Relaxed point defects in ZnBeSi2N4 (P21)

Each is one defect in a periodic cell, named by the atoms that it adds and removes. Nearby atoms may have rearranged, and its site needn't be the most stable one. Unless it was free, the lattice is the bulk crystal's, which may come from another functional.

One Be vacancy (Be15N64Si32Zn16, charge -2), loosely relaxed in r2SCAN:
127
Lattice="6.0141 9.6824 -0.0026 -6.0141 9.6824 0.0026 5.974 0 10.2421" pbc="T T T"
Si 0.716 4.84 0.423
Si -5.3 9.683 0.43
Si 0.749 9.663 0.431
Zn 3.781 9.667 0.449
Zn -2.226 14.522 0.448
Si 0.721 14.528 0.429
N 0.594 1.745 0.473
Zn -2.226 4.83 0.453
N 0.599 6.569 0.464
N -2.093 6.813 0.511
N 3.915 6.851 0.515
Zn -2.177 9.685 0.513
N 0.603 11.412 0.474
N -2.098 11.696 0.515
N 3.915 11.683 0.511
N 0.595 16.271 0.47
N 0.99 8.959 1.947
Be 0.748 2.398 2.096
N 0.777 4.226 2.064
Be 0.765 7.275 2.081
N 6.732 9.079 2.07
Be 0.684 12.051 2.123
N 0.792 13.914 2.059
Be 0.734 16.918 2.102
Si -2.243 7.272 2.188
Si 3.792 7.261 2.193
Si -2.197 12.098 2.203
Si 3.78 12.084 2.188
N 3.694 4.179 2.341
N -2.472 8.932 2.275
N 3.764 9.002 2.376
N 3.716 13.828 2.362
N 2.269 1.74 2.755
N 2.282 6.574 2.774
N 2.274 11.408 2.763
N 2.258 16.233 2.767
Si 2.2 4.839 2.934
Si -3.83 9.663 2.918
Si 2.202 9.652 2.917
Si 2.197 14.505 2.938
Be -0.77 4.835 3.03
Be 5.258 9.645 3.016
N -0.771 11.684 3.037
Be -0.77 14.475 3.038
N -0.82 6.64 3.062
N 5.208 6.639 3.063
N 5.207 11.486 3.056
N 2.074 4.413 4.605
N 2.08 9.267 4.606
N 8.075 9.266 4.598
N 5.397 13.839 4.645
N 2.073 14.088 4.611
Zn 2.21 2.406 4.663
Si -0.742 7.285 4.704
Zn 2.185 7.268 4.679
Si 5.277 7.264 4.701
N 5.39 9.004 4.654
Si -0.726 12.118 4.671
Zn 2.195 12.077 4.67
Si 5.274 12.103 4.693
N -0.621 13.879 4.68
Zn 2.219 16.946 4.665
N -0.623 8.947 4.806
Si 0.694 4.837 5.546
Zn -2.234 9.694 5.488
Si 0.674 9.673 5.541
Si 6.705 9.683 5.538
N 3.897 2.018 5.62
Zn 3.753 4.839 5.565
N 0.571 6.561 5.606
N 6.594 6.592 5.602
N 3.887 6.847 5.638
Zn 3.751 9.675 5.564
N 0.571 11.429 5.607
N 6.584 11.425 5.596
N 3.893 11.685 5.638
Si 0.698 14.534 5.554
Zn 3.759 14.51 5.562
N 3.88 16.485 5.634
N 6.788 4.228 7.193
Be 0.724 7.248 7.207
Be 6.738 7.24 7.214
N 0.798 9.071 7.211
N 6.784 9.066 7.178
Be 0.724 12.073 7.206
Be 6.736 12.075 7.211
N 6.785 13.899 7.188
Si 3.775 2.413 7.288
Si 3.77 7.255 7.31
Si 3.774 12.093 7.31
Si 3.769 16.94 7.289
N 3.703 4.158 7.484
N 3.712 8.999 7.491
N 9.719 8.998 7.454
N 3.705 13.836 7.487
N 2.258 6.577 7.891
N 8.271 6.578 7.886
N 2.262 11.422 7.89
N 8.273 11.426 7.865
Si 8.217 9.678 8.026
Si 2.189 4.833 8.062
Be 5.239 4.815 8.149
Be -0.765 9.647 8.129
Si 2.197 9.676 8.077
Si 2.191 14.518 8.064
N 5.187 1.802 8.171
N 5.19 6.641 8.175
Be 5.246 9.65 8.161
N 5.195 11.485 8.179
Be 5.238 14.498 8.152
N 5.184 16.326 8.175
N 8.077 4.418 9.728
N 2.074 9.277 9.747
N 8.095 9.279 9.681
N 8.077 14.1 9.727
Si 5.257 2.415 9.814
N 5.382 4.154 9.763
Zn 2.202 7.275 9.815
Si 5.259 7.259 9.826
Zn 8.198 7.28 9.804
N 5.397 8.995 9.764
Zn 2.198 12.093 9.808
Si 5.265 12.097 9.829
Zn 8.199 12.088 9.796
N 5.387 13.845 9.767
Si 5.257 16.952 9.814
N 5.382 18.69 9.754

One Be vacancy (Be15N64Si32Zn16, charge -1, atomic moments summing to 0.7 μB), loosely relaxed in r2SCAN:
127
Lattice="6.0141 9.6824 -0.0026 -6.0141 9.6824 0.0026 5.974 0 10.2421" pbc="T T T"
Si 0.72 4.839 0.423
Si -5.303 9.684 0.43
Si 0.749 9.66 0.429
Zn 3.782 9.67 0.444
Zn -2.223 14.52 0.447
Si 0.72 14.524 0.429
N 0.594 1.744 0.472
Zn -2.226 4.83 0.45
N 0.601 6.569 0.459
N -2.095 6.815 0.51
N 3.917 6.846 0.511
Zn -2.177 9.679 0.518
N 0.601 11.407 0.476
N -2.096 11.687 0.522
N 3.915 11.681 0.51
N 0.594 16.267 0.47
N 0.986 8.961 1.954
Be 0.743 2.398 2.095
N 0.781 4.224 2.065
Be 0.79 7.281 2.059
N 6.733 9.078 2.069
Be 0.698 12.048 2.116
N 0.788 13.907 2.062
Be 0.728 16.913 2.099
Si -2.253 7.269 2.18
Si 3.8 7.258 2.188
Si -2.209 12.095 2.201
Si 3.784 12.088 2.185
N 3.702 4.169 2.346
N -2.462 8.934 2.294
N 3.768 9.001 2.371
N 3.717 13.832 2.362
N 2.272 1.739 2.759
N 2.289 6.572 2.77
N 2.278 11.409 2.763
N 2.256 16.233 2.766
Si 2.204 4.837 2.932
Si -3.839 9.664 2.918
Si 2.214 9.655 2.902
Si 2.197 14.505 2.936
Be -0.766 4.822 3.025
Be 5.258 9.645 3.012
N -0.764 11.666 3.05
Be -0.763 14.483 3.038
N -0.819 6.648 3.051
N 5.213 6.635 3.06
N 5.208 11.489 3.053
N 2.078 4.415 4.605
N 2.066 9.261 4.592
N 8.067 9.264 4.598
N 5.397 13.844 4.647
N 2.075 14.098 4.614
Zn 2.208 2.41 4.666
Si -0.744 7.213 4.687
Zn 2.199 7.258 4.672
Si 5.275 7.263 4.697
N 5.387 9.004 4.651
Si -0.729 12.132 4.685
Zn 2.207 12.094 4.663
Si 5.272 12.102 4.691
N -0.618 13.879 4.682
Zn 2.204 16.943 4.66
N -0.641 8.945 4.848
Si 0.7 4.828 5.549
Zn -2.282 9.71 5.507
Si 6.696 9.686 5.543
N 3.901 2.017 5.626
Zn 3.754 4.843 5.568
N 0.574 6.564 5.6
N 6.591 6.597 5.604
N 3.887 6.848 5.637
Si 0.728 9.714 5.562
Zn 3.754 9.674 5.561
N 0.575 11.443 5.607
N 6.582 11.429 5.596
N 3.89 11.682 5.637
Si 0.7 14.541 5.559
Zn 3.758 14.506 5.565
N 3.882 16.506 5.629
N 6.787 4.229 7.194
Be 0.724 7.237 7.212
Be 6.736 7.244 7.215
N 0.783 9.07 7.199
N 6.779 9.068 7.18
Be 0.724 12.084 7.218
Be 6.734 12.077 7.212
N 6.783 13.9 7.189
Si 3.771 2.417 7.299
Si 3.769 7.253 7.31
Si 3.773 12.092 7.31
Si 3.769 16.939 7.297
N 9.723 9.004 7.44
N 3.703 4.159 7.483
N 3.705 8.998 7.485
N 3.705 13.837 7.483
N 2.252 6.576 7.887
N 8.272 6.578 7.88
N 2.257 11.42 7.888
N 8.27 11.426 7.866
Si 8.209 9.681 8.027
Si 2.188 4.832 8.063
Be -0.773 9.658 8.139
Si 2.2 9.677 8.082
Si 2.191 14.518 8.064
N 5.189 1.805 8.172
Be 5.238 4.82 8.152
N 5.189 6.643 8.174
Be 5.24 9.652 8.164
N 5.192 11.484 8.18
Be 5.237 14.495 8.154
N 5.186 16.326 8.171
N 8.081 4.416 9.728
N 2.071 9.271 9.746
N 8.097 9.272 9.679
N 8.077 14.099 9.727
N 5.382 18.689 9.749
Si 5.257 2.421 9.816
N 5.384 4.158 9.763
Zn 2.199 7.266 9.812
Si 5.259 7.259 9.822
Zn 8.202 7.273 9.801
N 5.395 8.995 9.766
Zn 2.199 12.093 9.809
Si 5.265 12.095 9.83
Zn 8.198 12.09 9.799
N 5.386 13.841 9.766
Si 5.258 16.95 9.814

One Si vacancy (Be16N64Si31Zn16, charge -4), loosely relaxed in r2SCAN:
127
Lattice="6.0141 9.6824 -0.0026 -6.0141 9.6824 0.0026 5.974 0 10.2421" pbc="T T T"
Si 0.703 4.859 0.424
Si 0.701 9.671 0.441
Zn -2.213 14.535 0.437
Si 0.721 14.524 0.416
N 0.589 16.245 0.437
N 0.577 1.735 0.461
Zn -2.228 4.829 0.451
N 0.593 6.599 0.455
N -2.104 6.795 0.497
N 3.922 6.86 0.503
Zn 3.814 9.645 0.463
Si -5.343 9.653 0.495
N 0.592 11.422 0.479
N -2.091 11.713 0.507
N 3.909 11.677 0.516
Zn -2.329 9.708 0.626
N 0.735 4.27 2.046
N 6.499 8.948 1.971
Be 0.778 2.386 2.089
Be 0.747 7.206 2.112
N 0.837 9.049 2.065
Be 0.722 12.075 2.11
N 0.811 13.91 2.055
Be 0.706 17.01 2.068
Si 3.789 7.239 2.195
Si -2.179 7.307 2.182
Si -2.251 12.132 2.194
Si 3.797 12.081 2.198
N 3.816 4.229 2.325
N -2.021 8.933 2.319
N 3.696 8.975 2.37
N 3.724 13.827 2.355
N 2.238 2.087 2.688
N 2.299 16.27 2.736
N 2.28 6.529 2.752
N 2.273 11.41 2.766
Si 2.225 4.719 2.934
Si 2.218 9.657 2.938
Si 2.224 14.548 2.926
Be -0.731 4.814 3.021
Be -0.766 9.622 3.015
Be 5.36 9.6 2.989
Be -0.751 14.534 3.025
N -0.775 6.583 3.073
N 5.196 6.626 3.08
N -0.783 11.516 3.05
N 5.191 11.479 3.07
Zn 2.209 17.157 4.539
Zn 2.205 1.956 4.557
N 2.089 4.402 4.616
Zn 2.207 7.213 4.649
N 2.099 9.251 4.617
N 2.091 14.105 4.597
Si -0.73 7.247 4.688
Si 5.285 7.268 4.703
N -0.57 8.983 4.665
N 5.391 8.996 4.679
Si -0.731 12.112 4.686
Zn 2.206 12.104 4.668
Si 5.277 12.093 4.7
N 5.398 13.834 4.651
N -0.593 13.855 4.651
N 8.114 9.352 4.811
Si 0.722 4.813 5.527
Zn 3.751 4.802 5.538
Zn -2.213 9.666 5.526
Zn 3.771 14.544 5.548
Si 0.715 14.552 5.534
N 3.917 2.02 5.633
N 0.573 6.565 5.61
N 6.607 6.596 5.591
N 3.894 6.83 5.647
Si 0.717 9.674 5.551
Zn 3.777 9.674 5.572
Si 6.714 9.668 5.591
N 0.584 11.421 5.598
N 6.533 11.423 5.648
N 3.872 11.687 5.643
N 3.883 16.53 5.615
N 6.789 4.228 7.177
Be 0.714 7.226 7.21
Be 6.725 7.251 7.208
N 0.777 9.063 7.192
Be 0.715 12.074 7.213
Be 6.727 12.078 7.202
N 6.781 13.905 7.19
Si 3.762 2.411 7.284
Si 3.759 7.251 7.309
N 6.709 9.063 7.272
Si 3.76 12.091 7.313
Si 3.76 16.943 7.281
N 3.697 4.157 7.483
N 3.685 8.993 7.499
N 9.705 8.988 7.496
N 3.696 13.839 7.48
N 2.248 6.573 7.894
N 8.266 6.578 7.882
N 2.246 11.42 7.9
N 8.268 11.415 7.875
Si 2.183 4.83 8.059
Be -0.799 9.652 8.135
Si 2.177 9.672 8.096
Si 8.183 9.664 8.052
Si 2.185 14.52 8.061
Be 5.244 14.5 8.141
N 5.178 1.811 8.166
Be 5.222 4.82 8.151
N 5.176 6.641 8.181
Be 5.235 9.639 8.185
N 5.178 11.488 8.182
N 5.177 16.318 8.159
N 8.071 4.434 9.728
N 8.074 9.279 9.736
N 8.078 14.081 9.721
N 5.37 18.699 9.681
Si 5.258 2.411 9.818
N 5.379 4.158 9.751
Zn 2.191 7.281 9.832
Si 5.239 7.285 9.827
Zn 8.205 7.275 9.801
N 5.357 9.014 9.784
N 2.041 9.271 9.758
Zn 2.178 12.091 9.85
Si 5.252 12.098 9.821
Zn 8.201 12.073 9.798
N 5.392 13.84 9.75
Si 5.262 16.969 9.801

One Si vacancy (Be16N64Si31Zn16, charge -3, atomic moments summing to 0.7 μB), loosely relaxed in r2SCAN:
127
Lattice="6.0141 9.6824 -0.0026 -6.0141 9.6824 0.0026 5.974 0 10.2421" pbc="T T T"
Zn -2.228 4.825 0.448
Si 0.709 4.857 0.423
Si 0.702 9.671 0.433
Zn -2.217 14.525 0.443
Si 0.717 14.521 0.414
N 0.587 16.245 0.435
N 0.584 1.73 0.465
N 0.592 6.597 0.459
N -2.101 6.798 0.505
N 3.92 6.854 0.507
Si -5.336 9.65 0.495
Zn 3.809 9.654 0.451
N 0.589 11.417 0.477
N -2.1 11.706 0.518
N 3.912 11.673 0.513
Zn -2.329 9.699 0.632
N 6.501 8.946 1.983
Be 0.811 2.363 2.102
N 0.759 4.268 2.055
Be 0.746 7.223 2.104
N 0.836 9.052 2.059
Be 0.715 12.072 2.107
N 0.799 13.906 2.053
Be 0.712 17.01 2.063
Si -2.182 7.303 2.186
Si 3.79 7.253 2.19
Si -2.267 12.104 2.209
Si 3.795 12.082 2.192
N 3.778 4.209 2.34
N -2.034 8.939 2.343
N 3.694 8.984 2.359
N 3.724 13.825 2.354
N 2.239 1.968 2.733
N 2.293 16.262 2.731
N 2.275 6.557 2.759
N 2.271 11.414 2.764
Si 2.219 4.788 2.929
Si 2.215 9.666 2.933
Si 2.216 14.534 2.915
Be -0.729 4.817 3.019
Be -0.765 9.629 3.016
Be 5.349 9.6 2.965
Be -0.774 14.525 3.025
N -0.775 6.585 3.071
N 5.181 6.62 3.083
N -0.785 11.514 3.053
N 5.189 11.479 3.066
Zn 2.207 2.269 4.605
N 2.087 4.417 4.612
N 2.098 9.261 4.612
N 5.406 13.832 4.648
N 2.083 14.104 4.591
Zn 2.21 17.012 4.564
Zn 2.209 7.241 4.663
Si -0.731 7.25 4.685
Si 5.283 7.264 4.7
N -0.568 8.986 4.667
N 5.398 9 4.666
Si -0.728 12.111 4.686
Zn 2.21 12.1 4.668
Si 5.274 12.095 4.688
N -0.602 13.851 4.653
N 8.136 9.214 4.864
Si 0.711 4.83 5.535
Zn -2.192 9.705 5.512
Si 0.708 14.538 5.537
Zn 3.768 14.525 5.548
N 3.91 2.022 5.634
Zn 3.762 4.826 5.554
N 0.575 6.574 5.608
N 6.599 6.585 5.594
N 3.896 6.841 5.646
Si 0.721 9.679 5.554
Zn 3.771 9.676 5.569
Si 6.684 9.687 5.578
N 0.581 11.423 5.601
N 6.564 11.424 5.617
N 3.886 11.686 5.642
N 3.888 16.517 5.613
N 6.789 4.224 7.177
Be 0.717 7.231 7.212
Be 6.728 7.242 7.206
N 0.782 9.063 7.191
N 6.732 9.066 7.232
Be 0.719 12.075 7.214
Be 6.73 12.078 7.204
N 6.782 13.903 7.184
Si 3.767 2.412 7.297
Si 3.761 7.253 7.313
Si 3.76 12.09 7.313
Si 3.76 16.942 7.278
N 3.7 4.156 7.481
N 3.686 8.995 7.495
N 9.709 8.998 7.465
N 3.697 13.837 7.476
N 2.249 6.571 7.89
N 8.266 6.58 7.875
N 2.248 11.417 7.895
N 8.267 11.415 7.873
Si 8.193 9.668 8.045
Si 2.185 4.829 8.059
Be -0.786 9.655 8.138
Si 2.18 9.672 8.098
Si 2.186 14.519 8.057
Be 5.235 14.5 8.145
N 5.184 1.81 8.168
Be 5.227 4.819 8.155
N 5.182 6.642 8.178
Be 5.218 9.65 8.186
N 5.18 11.486 8.179
N 5.176 16.32 8.158
N 8.071 4.431 9.724
N 8.071 9.274 9.72
N 8.074 14.081 9.719
N 5.372 18.697 9.686
Si 5.261 2.41 9.822
N 5.384 4.155 9.754
Zn 2.193 7.275 9.829
Si 5.239 7.282 9.826
Zn 8.205 7.269 9.798
N 5.358 9.013 9.777
N 2.042 9.266 9.76
Zn 2.179 12.089 9.839
Si 5.246 12.094 9.826
Zn 8.199 12.079 9.802
N 5.386 13.837 9.75
Si 5.258 16.966 9.802

One interstitial N atom (Be16N65Si32Zn16, charge +1), loosely relaxed in r2SCAN:
129
Lattice="6.0141 9.6824 -0.0026 -6.0141 9.6824 0.0026 5.974 0 10.2421" pbc="T T T"
Zn -2.212 9.815 0.118
Zn -2.231 4.828 0.436
Si 0.719 4.857 0.428
Si -5.345 9.7 0.405
Si 0.757 9.7 0.42
Zn 3.791 9.683 0.437
N -2.114 11.753 0.449
Si 0.725 14.534 0.424
N 0.582 1.754 0.465
N 0.594 6.597 0.482
N 3.915 6.83 0.512
N -2.11 6.876 0.528
N 0.591 11.432 0.477
N 3.911 11.692 0.509
Zn -2.218 14.482 0.484
N 0.586 16.273 0.476
N 6.65 9.059 2.043
Be 0.717 2.421 2.086
N 0.779 4.226 2.066
Be 0.789 7.231 2.083
N 0.913 9.069 2.056
N -1.764 9.81 2.136
Be 0.772 12.104 2.094
N 0.792 13.898 2.059
Be 0.671 16.883 2.096
Si -2.25 7.103 2.209
Si 3.796 7.235 2.182
Si -2.202 11.92 2.186
Si 3.799 12.108 2.18
N 3.724 4.063 2.369
N -2.61 8.888 2.395
N 3.758 8.987 2.353
N 3.725 13.853 2.356
N 2.205 1.714 2.757
N 2.289 6.553 2.761
N 2.302 11.426 2.767
N 2.238 16.228 2.773
Si 2.232 4.794 2.929
Si 2.292 9.684 2.945
Si 2.192 14.487 2.947
Be -0.737 4.792 3.027
Si -4.096 9.709 2.978
Be -0.336 9.743 3.009
Be 5.204 9.651 3.021
Be -0.78 14.452 3.037
N 5.208 6.626 3.059
N -0.799 6.661 3.05
N 5.206 11.493 3.052
N -0.67 11.559 3.099
N 2.08 4.416 4.606
N -0.576 9.024 4.59
N 2.102 9.272 4.609
N 8.056 9.256 4.61
N 5.404 13.851 4.641
N 2.082 14.102 4.619
Zn 2.208 2.423 4.682
Si -0.724 7.281 4.69
Zn 2.216 7.255 4.672
Si 5.27 7.261 4.7
N 5.386 9.005 4.652
Si -0.707 12.139 4.739
Zn 2.218 12.101 4.685
Si 5.274 12.11 4.695
N -0.61 13.868 4.674
Zn 2.201 16.933 4.686
Si 0.702 4.848 5.544
Zn -2.233 9.684 5.515
Si 0.715 9.695 5.547
N 3.9 2 5.622
Zn 3.757 4.841 5.567
N 0.578 6.59 5.587
N 6.587 6.595 5.604
N 3.89 6.846 5.644
Zn 3.77 9.682 5.588
Si 6.682 9.691 5.567
N 0.592 11.433 5.625
N 6.583 11.429 5.597
N 3.897 11.686 5.64
Si 0.705 14.539 5.564
Zn 3.774 14.527 5.562
N 3.9 16.546 5.617
N 6.784 4.235 7.2
Be 0.716 7.235 7.209
Be 6.734 7.241 7.217
N 0.761 9.063 7.177
N 6.769 9.072 7.198
Be 0.726 12.089 7.226
Be 6.736 12.09 7.207
N 6.78 13.913 7.182
Si 3.767 2.417 7.299
Si 3.764 7.254 7.315
Si 3.77 12.103 7.308
Si 3.769 16.949 7.293
N 9.715 9.012 7.438
N 3.703 4.16 7.478
N 3.7 9.002 7.502
N 3.705 13.847 7.48
N 2.248 6.582 7.889
N 8.271 6.592 7.874
N 2.256 11.42 7.893
N 8.267 11.425 7.874
Si 2.166 9.677 8.044
Si 8.211 9.683 8.041
Si 2.188 4.836 8.053
Be 5.239 4.821 8.149
Be -0.791 9.664 8.13
Be 5.277 9.66 8.12
Si 2.194 14.531 8.059
Be 5.237 14.513 8.14
N 5.186 1.81 8.169
N 5.184 6.648 8.187
N 5.2 11.49 8.167
N 5.189 16.333 8.16
N 8.077 4.454 9.731
N 2.031 9.259 9.73
N 8.092 9.267 9.711
N 8.081 14.114 9.725
N 5.363 18.685 9.734
Si 5.246 2.435 9.806
N 5.381 4.176 9.769
Zn 2.171 7.254 9.797
Si 5.262 7.264 9.822
Zn 8.213 7.255 9.795
N 5.414 9.001 9.768
Si 5.278 12.14 9.794
Zn 8.205 12.104 9.791
Zn 2.15 12.151 9.785
N 5.396 13.868 9.756
Si 5.245 16.941 9.804

One interstitial N atom (Be16N65Si32Zn16, charge +3), loosely relaxed in r2SCAN:
129
Lattice="6.0141 9.6824 -0.0026 -6.0141 9.6824 0.0026 5.974 0 10.2421" pbc="T T T"
Zn -2.228 14.585 0.271
Zn -2.224 4.832 0.433
Si 0.689 4.832 0.406
Zn -2.24 9.557 0.376
Si -5.311 9.658 0.415
Si 0.718 9.675 0.423
Zn 3.797 9.673 0.448
N -2.162 11.58 0.395
Si 0.755 14.538 0.417
N 0.569 1.72 0.469
N 0.602 6.569 0.472
N -2.096 6.839 0.505
N 3.928 6.83 0.527
N 0.578 11.425 0.505
N 3.903 11.684 0.502
N 0.604 16.258 0.482
Be 1.06 12.201 1.91
N 6.785 8.998 2.045
Si -2.608 11.859 1.956
Be 0.606 2.335 2.093
N 3.394 3.966 2.114
N 0.71 4.214 2.057
Be 0.761 7.211 2.063
N 0.783 9.049 2.073
N 0.933 13.922 2.065
Be 0.754 16.911 2.079
Si -2.232 7.227 2.168
Si 3.815 7.236 2.196
Si 3.82 12.09 2.174
N -2.288 8.995 2.352
N 3.727 8.975 2.365
N 3.773 13.837 2.362
N 2.294 11.419 2.744
N 2.087 1.618 2.769
N 2.278 6.57 2.759
N -1.467 13.521 2.766
N 2.296 16.271 2.785
Si 2.018 4.89 2.949
Si 2.224 9.667 2.938
Be -0.768 4.802 3.031
Be -0.688 9.1 2.987
Si -3.864 9.565 2.96
Be 5.248 9.636 3.034
N -1.192 12.216 3.013
Si 2.309 14.539 2.971
N 5.248 6.632 3.082
N -0.792 6.677 3.055
N 5.203 11.463 3.053
Be -0.376 14.651 3.204
N 2.112 4.4 4.576
N -0.608 8.976 4.637
N 5.413 9.01 4.648
N 8.108 9.241 4.628
N 2.09 9.272 4.601
N 5.429 13.837 4.639
N 2.132 14.129 4.636
Zn 2.192 2.392 4.676
Si -0.725 7.224 4.735
Zn 2.226 7.277 4.693
Si 5.308 7.282 4.729
Zn 2.229 12.116 4.671
Si 5.287 12.094 4.697
Zn 2.25 16.938 4.717
Si -0.734 12.245 4.838
N -0.525 13.939 4.799
Si 0.702 9.678 5.527
N 0.571 11.425 5.529
N 3.885 2.011 5.619
Si 0.717 4.822 5.556
Zn 3.765 4.892 5.584
N 0.606 6.561 5.594
N 6.631 6.624 5.634
N 3.908 6.86 5.633
Zn -2.232 9.671 5.568
Zn 3.778 9.678 5.571
Si 6.718 9.677 5.562
N 6.597 11.416 5.596
N 3.9 11.686 5.626
Zn 3.822 14.5 5.613
Si 0.8 14.589 5.644
N 3.918 16.501 5.663
N 6.826 4.218 7.23
Be 0.734 7.223 7.218
Be 6.747 7.257 7.245
N 0.758 9.058 7.161
N 6.785 9.065 7.203
Be 0.734 12.08 7.221
Be 6.736 12.066 7.212
N 6.798 13.888 7.186
Si 3.766 2.413 7.314
Si 3.781 7.256 7.31
Si 3.782 12.081 7.299
Si 3.786 16.927 7.329
N 3.711 4.155 7.465
N 3.708 8.996 7.482
N 9.721 8.992 7.472
N 3.726 13.823 7.518
N 2.249 11.399 7.834
N 2.265 6.572 7.878
N 8.289 6.57 7.913
N 8.272 11.41 7.873
Si 2.201 4.831 8.049
Si 2.18 9.655 8.032
Be 5.241 4.816 8.145
Be -0.778 9.645 8.137
Be 5.254 9.647 8.136
Si 8.209 9.667 8.061
Si 2.215 14.512 8.086
Be 5.266 14.484 8.147
N 5.196 1.797 8.153
N 5.2 6.636 8.173
N 5.206 11.474 8.169
N 5.208 16.307 8.188
N 5.372 4.151 9.749
N 8.065 4.381 9.749
N 2.037 9.245 9.705
N 8.083 9.273 9.742
Zn 2.102 12.065 9.695
N 8.088 14.094 9.715
Si 5.244 2.411 9.797
Zn 2.185 7.244 9.779
Si 5.27 7.249 9.805
Zn 8.208 7.274 9.809
N 5.399 8.99 9.762
Si 5.254 12.084 9.801
Zn 8.209 12.092 9.758
N 5.393 13.819 9.812
Si 5.274 16.944 9.817
N 5.367 18.676 9.756

One interstitial N atom (Be16N65Si32Zn16, charge -1), loosely relaxed in r2SCAN:
129
Lattice="6.0141 9.6824 -0.0026 -6.0141 9.6824 0.0026 5.974 0 10.2421" pbc="T T T"
N 0.644 1.784 0.356
Zn -2.231 4.853 0.434
Si 0.709 4.869 0.441
Si -5.312 9.703 0.429
Zn -2.242 9.674 0.442
Si 0.713 9.695 0.418
Si 0.718 14.508 0.41
N 0.6 16.23 0.448
N 0.595 6.622 0.458
N -2.098 6.855 0.505
N 3.919 6.856 0.519
Zn 3.825 9.679 0.473
N 0.594 11.435 0.466
N -2.096 11.686 0.506
N 3.93 11.691 0.518
Zn -2.228 14.532 0.451
N 1.259 18.434 1.937
Be 0.625 1.774 2.119
N 0.755 4.348 2.076
Be 0.744 7.23 2.094
N 0.759 9.077 2.061
N 6.184 9.787 2.103
Be 0.714 12.086 2.096
N 0.781 13.913 2.062
Be 0.839 16.815 2.069
Si -2.171 7.233 2.188
Si 3.78 7.274 2.192
Si -2.229 12.093 2.175
Si 3.737 12.126 2.181
N 3.709 13.856 2.334
N 3.703 4.155 2.357
N -2.14 8.975 2.379
N 3.614 8.998 2.382
N 2.322 1.656 2.756
N 2.282 6.594 2.776
N 2.218 11.44 2.752
N 2.335 16.221 2.775
Si 2.174 4.845 2.922
Si 2.145 9.693 2.94
Si 2.216 14.503 2.935
Be -0.714 4.808 3.01
N 5.214 6.665 3.048
Si -3.645 9.606 2.953
Be -0.708 9.647 3.02
N -0.799 11.5 3.049
Be -0.773 14.508 3.022
N -0.773 6.638 3.069
Be 4.995 9.738 3.145
N 5.037 11.549 3.141
Zn 2.181 2.417 4.63
N 2.072 4.423 4.601
N 8.101 9.249 4.609
N 2.061 9.293 4.619
N -0.623 13.858 4.642
N 2.073 14.104 4.609
Si -0.729 7.271 4.701
Zn 2.205 7.283 4.674
Si 5.269 7.279 4.692
N -0.612 9.012 4.659
N 5.359 9.015 4.681
Si -0.749 12.117 4.689
Zn 2.192 12.101 4.679
Si 5.237 12.15 4.722
N 5.39 13.877 4.662
Zn 2.206 16.931 4.67
Si 0.698 4.858 5.548
Si 6.703 9.696 5.523
Si 0.689 14.536 5.542
N 3.873 2.013 5.616
Zn 3.751 4.843 5.555
N 0.581 6.598 5.608
N 6.582 6.595 5.589
N 3.884 6.844 5.629
Zn -2.247 9.686 5.578
Si 0.682 9.703 5.559
Zn 3.74 9.71 5.589
N 0.554 11.443 5.604
N 6.57 11.436 5.576
Zn 3.753 14.535 5.568
N 3.896 16.535 5.633
N 3.867 11.711 5.66
N 6.775 4.244 7.183
Be 0.719 7.247 7.22
Be 6.727 7.257 7.204
N 0.761 9.079 7.188
N 6.781 9.082 7.176
Be 0.703 12.095 7.22
Be 6.729 12.085 7.201
N 6.779 13.913 7.184
Si 3.759 2.424 7.291
Si 3.761 7.265 7.299
Si 3.753 12.118 7.318
Si 3.767 16.946 7.303
N 3.696 4.168 7.471
N 3.695 9.009 7.473
N 9.714 9.007 7.477
N 3.692 13.861 7.488
N 2.252 6.585 7.887
N 8.261 6.6 7.872
N 2.243 11.443 7.873
N 8.259 11.427 7.87
Si 2.183 9.7 8.048
Si 2.184 4.841 8.056
Be 5.233 4.833 8.146
Be 5.232 9.669 8.137
Si 8.199 9.683 8.056
Si 2.177 14.541 8.064
Be 5.229 14.508 8.147
N 5.17 1.821 8.162
N 5.184 6.663 8.165
Be -0.776 9.663 8.152
N 5.18 11.497 8.169
N 5.18 16.325 8.173
N 8.074 4.467 9.73
N 5.38 9.024 9.75
N 2.065 9.291 9.693
N 8.083 9.284 9.732
N 8.078 14.092 9.718
N 5.389 18.669 9.742
Si 5.271 2.453 9.807
N 5.376 4.196 9.755
Zn 2.179 7.302 9.804
Si 5.259 7.285 9.805
Zn 8.21 7.275 9.798
Si 5.256 12.106 9.811
Zn 8.217 12.091 9.795
Zn 2.21 12.151 9.787
N 5.373 13.843 9.759
Si 5.265 16.944 9.817
